Relaxed crystal structures

BaIn2Te2Se2 (Cccm), relaxed in r2SCAN+rVV10:
{"group": "Cccm", "cell": {"a": 7.017, "b": 11.779, "c": 11.765}, "sites": [["Ba", "4a", 0, 0, 0.25], ["In", "8l", 0.009, 0.2682, 0], ["Te", "8k", 0.25, 0.25, 0.3194], ["Se", "8l", 0.2217, 0.081, 0]]}

BaHfSeS2 (Pnma), relaxed in r2SCAN+rVV10:
{"group": "Pnma", "cell": {"a": 6.953, "b": 10.518, "c": 6.924}, "sites": [["Ba", "4c", 0.0341, 0.25, 0.979], ["Hf", "4b", 0, 0, 0.5], ["Se", "4c", 0.5066, 0.25, 0.0469], ["S", "8d", 0.3002, 0.0207, 0.7001]]}

BaTh2P2Se2 (I-4), relaxed in r2SCAN+rVV10:
{"group": "I-4", "cell": {"a": 9.018, "c": 8.969}, "sites": [["Ba", "2a", 0, 0, 0], ["Ba", "2d", 0, 0.5, 0.75], ["Th", "8g", 0.3708, 0.735, 0.8756], ["P", "8g", 0.0828, 0.8348, 0.6849], ["Se", "8g", 0.335, 0.0771, 0.9368]]}

BaTa2Se4 (Pmm2), relaxed in r2SCAN+rVV10:
{"group": "Pmm2", "cell": {"a": 7.001, "b": 8.113, "c": 6.09}, "sites": [["Ta", "1a", 0, 0, 0.3223], ["Ta", "1c", 0.5, 0, 0.3333], ["Ta", "2e", 0.2547, 0, 0.8318], ["Ba", "1b", 0, 0.5, 0.3003], ["Ba", "1d", 0.5, 0.5, 0.6908], ["Se", "2g", 0, 0.2015, -0.0164], ["Se", "2h", 0.5, 0.2042, 0.0107], ["Se", "4i", 0.2487, 0.2021, 0.4971]]}

BaTa2Se2S2 (Pmm2), relaxed in r2SCAN+rVV10:
{"group": "Pmm2", "cell": {"a": 6.856, "b": 8.003, "c": 5.966}, "sites": [["Ta", "1a", 0, 0, 0.315], ["Ta", "1c", 0.5, 0, 0.3241], ["Ta", "2e", 0.2535, 0, 0.8384], ["Ba", "1b", 0, 0.5, 0.2714], ["Ba", "1d", 0.5, 0.5, 0.7176], ["S", "2g", 0, 0.1916, 0.9852], ["S", "2h", 0.5, 0.1938, 0.0071], ["Se", "4i", 0.2487, 0.2065, 0.4967]]}

BaTa2Se2S2 (Pmm2), relaxed in r2SCAN+rVV10:
{"group": "Pmm2", "cell": {"a": 6.89, "b": 7.856, "c": 5.949}, "sites": [["Ta", "1a", 0, 0, 0.332], ["Ta", "1c", 0.5, 0, 0.3432], ["Ta", "2e", 0.2544, 0, 0.8259], ["Ba", "1b", 0, 0.5, 0.3319], ["Ba", "1d", 0.5, 0.5, 0.6624], ["Se", "2g", 0, 0.2097, 0.9842], ["Se", "2h", 0.5, 0.2122, 0.0132], ["S", "4i", 0.2486, 0.1956, 0.4975]]}

BaW2P2Se2 (Pmm2), relaxed in r2SCAN+rVV10:
{"group": "Pmm2", "cell": {"a": 6.734, "b": 8.02, "c": 5.839}, "sites": [["W", "1a", 0, 0, 0.334], ["W", "1c", 0.5, 0, 0.343], ["W", "2e", 0.2549, 0, 0.8209], ["Ba", "1b", 0, 0.5, 0.3192], ["Ba", "1d", 0.5, 0.5, 0.6679], ["Se", "2g", 0, 0.1986, 0.9821], ["Se", "2h", 0.5, 0.2026, 0.0112], ["P", "4i", 0.2482, 0.1906, 0.4977]]}

BaHfSeS2 (P212121), relaxed in r2SCAN+rVV10:
{"group": "P2_12_12_1", "cell": {"a": 7.218, "b": 9.89, "c": 7.129}, "sites": [["Ba", "4a", 0.051, 0.2468, 0.2489], ["Hf", "4a", 0.9885, -0.0022, 0.7533], ["S", "4a", 0.4934, 0.2511, 0.3143], ["Se", "4a", 0.2885, 0.0379, 0.962], ["S", "4a", 0.7128, 0.9663, 0.5383]]}

Ba2Ta4Se3S5 (Pm), relaxed in r2SCAN+rVV10:
{"group": "Pm", "cell": {"a": 7.845, "b": 6.848, "c": 5.918, "beta": 88.21}, "sites": [["Ta", "1a", 0, 0, 0.332], ["Ta", "1b", -0.0038, 0.5, 0.3372], ["Ta", "2c", 0, 0.2572, 0.8267], ["Ba", "1a", 0.4986, 0, 0.3367], ["Ba", "1b", 0.4877, 0.5, 0.683], ["Se", "1a", 0.2147, 0, 0.9763], ["Se", "1a", 0.7929, 0, 0.9909], ["S", "1b", 0.1902, 0.5, 0.003], ["Se", "1b", 0.7797, 0.5, 0.0196], ["S", "2c", 0.195, 0.2528, 0.487], ["S", "2c", 0.8021, 0.2487, 0.5063]]}

Ba2Ta4Se3S5 (Pmc21), relaxed in r2SCAN+rVV10:
{"group": "Pmc2_1", "cell": {"a": 6.844, "b": 5.922, "c": 15.677}, "sites": [["Ta", "2a", 0, 0.3174, 0], ["Ta", "2b", 0.5, 0.3099, 0.9946], ["Ta", "4c", 0.2527, 0.8045, -0.0025], ["Ba", "2a", 0, 0.3415, 0.2496], ["Ba", "2b", 0.5, 0.6866, 0.2403], ["Se", "2a", 0, 0.9678, 0.1065], ["Se", "2a", 0, 0.9907, 0.8947], ["S", "2b", 0.5, -0.0145, 0.0911], ["Se", "2b", 0.5, -0.037, 0.8873], ["S", "4c", 0.2554, 0.4733, 0.0957], ["S", "4c", 0.2491, 0.4743, 0.899]]}

Ba2Ta4Se3S5 (Pm), relaxed in r2SCAN+rVV10:
{"group": "Pm", "cell": {"a": 8.095, "b": 6.84, "c": 6.104, "beta": 74.11}, "sites": [["Ta", "1a", 0, 0, 0.37], ["Ta", "1b", -0.0115, 0.5, 0.3842], ["Ta", "2c", -0.0098, 0.2508, 0.7783], ["Ba", "1a", 0.5157, 0, 0.1808], ["Ba", "1b", 0.4726, 0.5, 0.5428], ["Se", "1a", 0.1893, 0, 0.9185], ["S", "1b", 0.1527, 0.5, 0.9444], ["S", "2c", 0.2097, 0.2537, 0.4041], ["Se", "1a", 0.7547, 0, 0.7231], ["Se", "1b", 0.7511, 0.5, 0.7856], ["S", "2c", 0.8242, 0.2508, 0.2223]]}
